Relaxed structures: BeCu2SnTe4

In BeCu2SnTe4, one Cu atom in 8 (site 1 of 2) was replaced by Ni, Zn or Ag. All runs used one cell of 32 atoms, in which the atoms and the lattice relaxed.

BeCu2SnTe4 (I-4), relaxed in PBE0:
{"group": "I-4", "cell": {"a": 6.037, "c": 11.916}, "sites": [["Be", "2b", 0, 0, 0.5], ["Cu", "2a", 0, 0, 0], ["Cu", "2c", 0, 0.5, 0.25], ["Sn", "2d", 0, 0.5, 0.75], ["Te", "8g", 0.2265, 0.7474, 0.3861]]}

BeCu2SnTe4 (I-4), relaxed in HSE06:
{"group": "I-4", "cell": {"a": 6.041, "c": 11.919}, "sites": [["Be", "2b", 0, 0, 0.5], ["Cu", "2a", 0, 0, 0], ["Cu", "2c", 0, 0.5, 0.25], ["Sn", "2d", 0, 0.5, 0.75], ["Te", "8g", 0.2263, 0.7474, 0.3863]]}

Ni substituting for Cu (site 1 of 2) in BeCu2SnTe4 (I-4), 1 in 8, spin-polarized, relaxed in r2SCAN:
{"group": "I-4", "cell": {"a": 8.538, "c": 23.687}, "sites": [["Be", "4e", 0, 0, 0.2508], ["Be", "4f", 0, 0.5, 0.5007], ["Cu", "2b", 0, 0, 0.5], ["Cu", "2c", 0, 0.5, 0.25], ["Cu", "2d", 0, 0.5, 0.75], ["Cu", "8g", 0.2484, 0.7516, 0.8754], ["Ni", "2a", 0, 0, 0], ["Sn", "8g", 0.2476, 0.7503, 0.1241], ["Te", "8g", 0.0157, 0.7589, 0.8066], ["Te", "8g", 0.0162, 0.258, 0.557], ["Te", "8g", 0.0166, 0.7569, 0.3074], ["Te", "8g", 0.0182, 0.2564, 0.0544]]}

Ni substituting for Cu (site 1 of 2) in BeCu2SnTe4 (I-4), 1 in 8, spin-polarized, relaxed in PBEsol (doubtful):
{"group": "I-4", "cell": {"a": 8.402, "c": 23.746}, "sites": [["Be", "4e", 0, 0, 0.2501], ["Be", "4f", 0, 0.5, 0.5005], ["Cu", "2b", 0, 0, 0.5], ["Cu", "2c", 0, 0.5, 0.25], ["Cu", "2d", 0, 0.5, 0.75], ["Cu", "8g", 0.2488, 0.7512, 0.8757], ["Ni", "2a", 0, 0, 0], ["Sn", "8g", 0.2455, 0.7486, 0.1244], ["Te", "8g", 0.0176, 0.2575, 0.5565], ["Te", "8g", 0.0182, 0.7578, 0.8066], ["Te", "8g", 0.0207, 0.7574, 0.3065], ["Te", "8g", 0.0218, 0.251, 0.0538]]}

Zn substituting for Cu (site 1 of 2) in BeCu2SnTe4 (I-4), 1 in 8, relaxed in r2SCAN:
{"group": "I-4", "cell": {"a": 8.559, "c": 24.005}, "sites": [["Be", "4e", 0, 0, 0.2504], ["Be", "4f", 0, 0.5, 0.5022], ["Cu", "2b", 0, 0, 0.5], ["Cu", "2c", 0, 0.5, 0.25], ["Cu", "2d", 0, 0.5, 0.75], ["Cu", "8g", 0.2474, 0.2504, 0.6258], ["Sn", "8g", 0.2447, 0.748, 0.6267], ["Te", "8g", 0.0182, 0.2644, 0.0585], ["Te", "8g", 0.0192, 0.7578, 0.3064], ["Te", "8g", 0.0197, 0.2575, 0.5564], ["Te", "8g", 0.0212, 0.7584, 0.8057], ["Zn", "2a", 0, 0, 0]]}

Zn substituting for Cu (site 1 of 2) in BeCu2SnTe4 (I-4), 1 in 8, relaxed in PBEsol:
{"group": "I-4", "cell": {"a": 8.482, "c": 23.788}, "sites": [["Be", "4e", 0, 0, 0.2504], ["Be", "4f", 0, 0.5, 0.502], ["Cu", "2b", 0, 0, 0.5], ["Cu", "2c", 0, 0.5, 0.25], ["Cu", "2d", 0, 0.5, 0.75], ["Cu", "8g", 0.2474, 0.2503, 0.6256], ["Sn", "8g", 0.2444, 0.7479, 0.6269], ["Te", "8g", 0.0195, 0.265, 0.0584], ["Te", "8g", 0.0213, 0.7575, 0.3058], ["Te", "8g", 0.0213, 0.2571, 0.5559], ["Te", "8g", 0.0234, 0.7581, 0.8051], ["Zn", "2a", 0, 0, 0]]}

Zn substituting for Cu (site 1 of 2) in BeCu2SnTe4 (I-4), 1 in 8, relaxed in HSE06:
{"group": "I-4", "cell": {"a": 8.569, "c": 24.031}, "sites": [["Be", "4e", 0, 0, 0.2503], ["Be", "4f", 0, 0.5, 0.5022], ["Cu", "2b", 0, 0, 0.5], ["Cu", "2c", 0, 0.5, 0.25], ["Cu", "2d", 0, 0.5, 0.75], ["Cu", "8g", 0.2474, 0.2506, 0.6256], ["Sn", "8g", 0.2447, 0.7484, 0.6268], ["Te", "8g", 0.0151, 0.266, 0.0584], ["Te", "8g", 0.0166, 0.2599, 0.5565], ["Te", "8g", 0.0167, 0.7604, 0.3064], ["Te", "8g", 0.0181, 0.7608, 0.8058], ["Zn", "2a", 0, 0, 0]]}

Ag substituting for Cu (site 1 of 2) in BeCu2SnTe4 (I-4), 1 in 8, relaxed in r2SCAN:
{"group": "I-4", "cell": {"a": 8.577, "c": 23.885}, "sites": [["Ag", "2a", 0, 0, 0], ["Be", "4e", 0, 0, 0.2481], ["Be", "4f", 0, 0.5, 0.0009], ["Cu", "2b", 0, 0, 0.5], ["Cu", "2c", 0, 0.5, 0.25], ["Cu", "2d", 0, 0.5, 0.75], ["Cu", "8g", 0.2438, 0.2476, 0.6266], ["Sn", "8g", 0.2476, 0.7523, 0.6256], ["Te", "8g", 0.0155, 0.7567, 0.8073], ["Te", "8g", 0.0156, 0.7608, 0.3051], ["Te", "8g", 0.0159, 0.2581, 0.5563], ["Te", "8g", 0.0181, 0.2703, 0.0611]]}

Ag substituting for Cu (site 1 of 2) in BeCu2SnTe4 (I-4), 1 in 8, relaxed in PBEsol:
{"group": "I-4", "cell": {"a": 8.498, "c": 23.663}, "sites": [["Ag", "2a", 0, 0, 0], ["Be", "4e", 0, 0, 0.248], ["Be", "4f", 0, 0.5, 0.0006], ["Cu", "2b", 0, 0, 0.5], ["Cu", "2c", 0, 0.5, 0.25], ["Cu", "2d", 0, 0.5, 0.75], ["Cu", "8g", 0.2437, 0.2474, 0.6266], ["Sn", "8g", 0.2478, 0.7522, 0.6255], ["Te", "8g", 0.0174, 0.7603, 0.3046], ["Te", "8g", 0.0176, 0.7563, 0.8069], ["Te", "8g", 0.0179, 0.2577, 0.5558], ["Te", "8g", 0.0204, 0.2698, 0.0605]]}

Ag substituting for Cu (site 1 of 2) in BeCu2SnTe4 (I-4), 1 in 8, relaxed in PBE0:
{"group": "I-4", "cell": {"a": 8.587, "c": 23.87}, "sites": [["Ag", "2a", 0, 0, 0], ["Be", "4e", 0, 0, 0.2483], ["Be", "4f", 0, 0.5, 0.0006], ["Cu", "2b", 0, 0, 0.5], ["Cu", "2c", 0, 0.5, 0.25], ["Cu", "2d", 0, 0.5, 0.75], ["Cu", "8g", 0.2443, 0.2482, 0.6264], ["Sn", "8g", 0.2477, 0.248, 0.3744], ["Te", "8g", 0.0119, 0.7594, 0.8075], ["Te", "8g", 0.0122, 0.2604, 0.5566], ["Te", "8g", 0.0125, 0.7629, 0.3054], ["Te", "8g", 0.0146, 0.2715, 0.0608]]}

Ag substituting for Cu (site 1 of 2) in BeCu2SnTe4 (I-4), 1 in 8, relaxed in HSE06:
{"group": "I-4", "cell": {"a": 8.594, "c": 23.875}, "sites": [["Ag", "2a", 0, 0, 0], ["Be", "4e", 0, 0, 0.2483], ["Be", "4f", 0, 0.5, 0.0006], ["Cu", "2b", 0, 0, 0.5], ["Cu", "2c", 0, 0.5, 0.25], ["Cu", "2d", 0, 0.5, 0.75], ["Cu", "8g", 0.2443, 0.2482, 0.6264], ["Sn", "8g", 0.2478, 0.248, 0.3744], ["Te", "8g", 0.0121, 0.7595, 0.8074], ["Te", "8g", 0.0124, 0.2605, 0.5565], ["Te", "8g", 0.0126, 0.7629, 0.3054], ["Te", "8g", 0.0148, 0.2716, 0.0608]]}
